Relaxed surfaces of AlNaO2 (P41212)

Miller indices refer to the conventional cell with roughly a = 5.3 Å, c = 7.0 Å. A slab's termination, or an adsorbate's site, needn't be the most stable one. Unless it was free, the lattice is the bulk crystal's, which may come from another functional.

A (100) slab (8 Al, 8 Na and 16 O atoms), relaxed in r2SCAN with the first 16 atoms held:
32
Lattice="5.3082 0 0 0 7.0539 0 0 0 24.0165" pbc="T T F"
O 3.874 2.099 10.064
Al 1.641 5.29 10.367
Na 1.556 1.763 10.452
O 3.364 4.954 10.574
O 0.71 3.863 10.789
Na 4.211 0 10.911
Al 4.295 3.527 10.995
O 1.22 6.718 11.298
O 4.088 3.191 12.718
Al 1.013 0 13.021
Na 1.098 3.527 13.106
O 4.598 0.336 13.228
O 1.944 1.427 13.443
Al 3.667 1.763 13.65
Na 3.752 5.29 13.565
O 1.434 5.626 13.952
O 4.13 3.239 7.411
Na 1.055 3.467 7.446
O 4.552 0.318 8.022
Al 0.911 0.108 8.127
O 1.941 1.439 8.156
Na 3.76 5.224 8.195
Al 3.688 1.866 8.301
O 1.436 5.613 8.608
O 3.872 2.086 15.409
Al 1.62 5.393 15.715
Na 1.548 1.697 15.822
Al 4.397 3.635 15.89
O 3.367 4.966 15.861
O 0.757 3.845 15.994
O 1.178 6.766 16.606
Na 4.254 6.994 16.571

A (101) slab (12 Al, 12 Na and 24 O atoms), relaxed in r2SCAN with the first 18 atoms held:
48
Lattice="5.3082 0 0 0 8.828 0 0 0 27.0659" pbc="T T F"
O 1.22 2.603 11.173
O 3.874 5.291 11.651
Na 1.556 4.789 11.759
Na 3.752 0.1 12.126
O 1.434 0.135 12.638
Al 1.013 1.836 12.752
O 4.598 1.98 13.119
Al 4.295 5.872 13.254
O 0.71 6.264 13.291
O 3.364 7.266 13.775
Al 1.641 7.659 13.812
O 1.944 2.723 13.947
Al 3.667 2.867 14.314
O 4.088 4.567 14.428
Na 1.098 4.603 14.94
Na 4.211 8.741 15.307
O 1.22 8.239 15.415
O 3.874 2.099 15.893
Na 1.602 0.24 7.106
O 3.842 0.409 7.344
Na 3.862 2.678 7.783
O 1.612 2.991 8.372
Al 0.975 4.448 8.949
Al 4.313 0.153 8.977
O 4.6 4.665 9.003
O 0.749 0.448 9.203
Al 1.74 1.768 9.701
O 1.953 5.632 9.665
O 3.417 1.364 9.944
O 4.121 7.498 9.926
Al 3.691 5.841 9.984
Na 1.121 7.624 10.629
Na 4.178 3.062 11.121
Na 1.524 1.641 15.945
Na 3.775 5.906 16.437
O 0.763 3.338 17.122
O 1.467 6.032 17.14
Al 1.037 7.689 17.082
Al 4.394 2.934 17.365
O 4.607 7.898 17.401
O 3.403 4.254 17.863
O 1.946 0.037 18.063
Al 3.629 0.254 18.117
Al 1.659 4.549 18.089
O 4.266 1.711 18.694
Na 1.208 2.024 19.283
O 1.188 4.293 19.721
Na 4.256 4.462 19.96

A (001) slab (8 Al, 8 Na and 16 O atoms), relaxed in r2SCAN:
32
Lattice="5.3082 0 0 0 5.3082 0 0 0 27.8363" pbc="T T F"
Na 3.784 1.227 7.487
O 1.558 1.862 7.487
Al 1.785 3.413 8.051
O 3.341 4.126 8.059
O 0.697 4.081 9.201
Na 1.192 0.967 9.489
Al 4.29 4.371 9.511
O 4.179 0.785 9.852
O 3.807 3.439 10.916
Al 3.698 1.705 11.256
Na 1.485 3.71 11.332
O 1.987 1.425 11.608
O 4.634 1.333 12.697
Al 1.036 1.045 13.031
Na 4.144 4.324 13.023
O 1.167 4.627 13.382
O 1.487 1.972 14.454
Na 3.818 1.67 14.814
Al 1.618 3.699 14.805
O 3.328 3.987 15.139
O 0.667 4.079 16.229
Na 1.169 1.056 16.505
Al 4.264 4.359 16.58
O 4.155 0.785 16.921
O 3.783 3.439 17.985
Al 3.672 1.717 18.326
Na 1.462 3.622 18.347
O 1.957 1.427 18.636
Al 0.869 0.759 19.785
O 4.621 1.471 19.777
Na 4.179 3.881 20.349
O 1.096 4.517 20.349

A (201) slab (20 Al, 20 Na and 40 O atoms), relaxed in r2SCAN with the first 28 atoms held:
80
Lattice="5.3082 0 0 0 15.0733 0 0 0 26.8069" pbc="T T F"
Na 1.556 13.533 11.324
O 1.22 11.27 11.377
O 1.944 5.564 11.52
O 4.088 7.469 11.463
Al 3.667 5.805 11.833
Na 1.098 7.647 11.945
O 0.71 0.306 12.378
Al 1.641 1.791 12.486
Al 4.295 14.992 12.454
O 3.364 1.403 12.562
Na 3.752 9.136 12.995
Al 1.013 10.978 13.107
O 4.598 11.22 13.419
O 1.434 9.314 13.476
Na 4.211 3.25 13.616
O 3.874 5.513 13.563
Na 1.556 5.062 13.808
O 1.22 2.799 13.861
O 4.088 14.071 13.948
O 1.944 12.166 14.005
Al 3.667 12.407 14.317
Na 1.098 14.249 14.429
Al 4.295 6.521 14.938
O 0.71 6.908 14.862
O 3.364 8.005 15.046
Al 1.641 8.393 14.97
Na 3.752 0.665 15.479
Al 1.013 2.507 15.591
O 0.767 2.133 7.542
Al 4.387 1.888 7.648
O 3.429 3.311 7.688
Al 1.762 3.416 8.018
Na 3.804 10.545 8.022
O 3.846 7.544 8.497
O 1.483 11.048 8.48
O 4.54 12.908 8.452
Na 4.201 5.381 8.64
Na 1.612 7.205 8.597
Al 0.899 12.619 8.578
O 4.019 0.746 8.864
O 1.221 4.77 8.87
O 1.896 13.907 9.062
Al 3.631 14.155 9.297
Na 1.013 0.828 9.624
Al 4.292 8.349 9.954
O 0.717 8.742 9.97
Al 1.672 10.17 10.059
O 3.397 9.88 10.151
Na 3.816 2.523 10.642
Al 0.991 4.429 10.649
O 1.433 2.704 10.883
O 4.575 4.616 10.878
O 3.911 14.005 11.017
Na 4.124 11.675 11.263
O 1.435 0.834 15.846
O 4.588 2.765 15.758
Na 4.272 9.795 15.975
O 3.863 12.09 16.05
O 1.193 9.469 16.264
Na 1.533 11.675 16.317
O 4.076 5.576 16.408
O 1.955 3.676 16.487
Al 3.706 3.882 16.829
Na 1.147 5.804 16.937
O 0.7 13.54 17.215
Al 4.299 13.199 17.387
O 3.317 14.62 17.433
Al 1.596 15.064 17.415
Al 1.045 9.073 18.008
Na 3.766 7.091 18.256
O 1.533 7.475 18.322
O 4.605 9.363 18.303
O 4.117 3.493 18.468
Na 1.18 3.117 18.729
Al 3.598 10.643 18.745
O 1.114 0.894 18.789
O 1.912 10.463 18.76
Na 4.126 1.247 18.852
O 4.158 12.241 18.892
Na 1.158 12.606 19.312
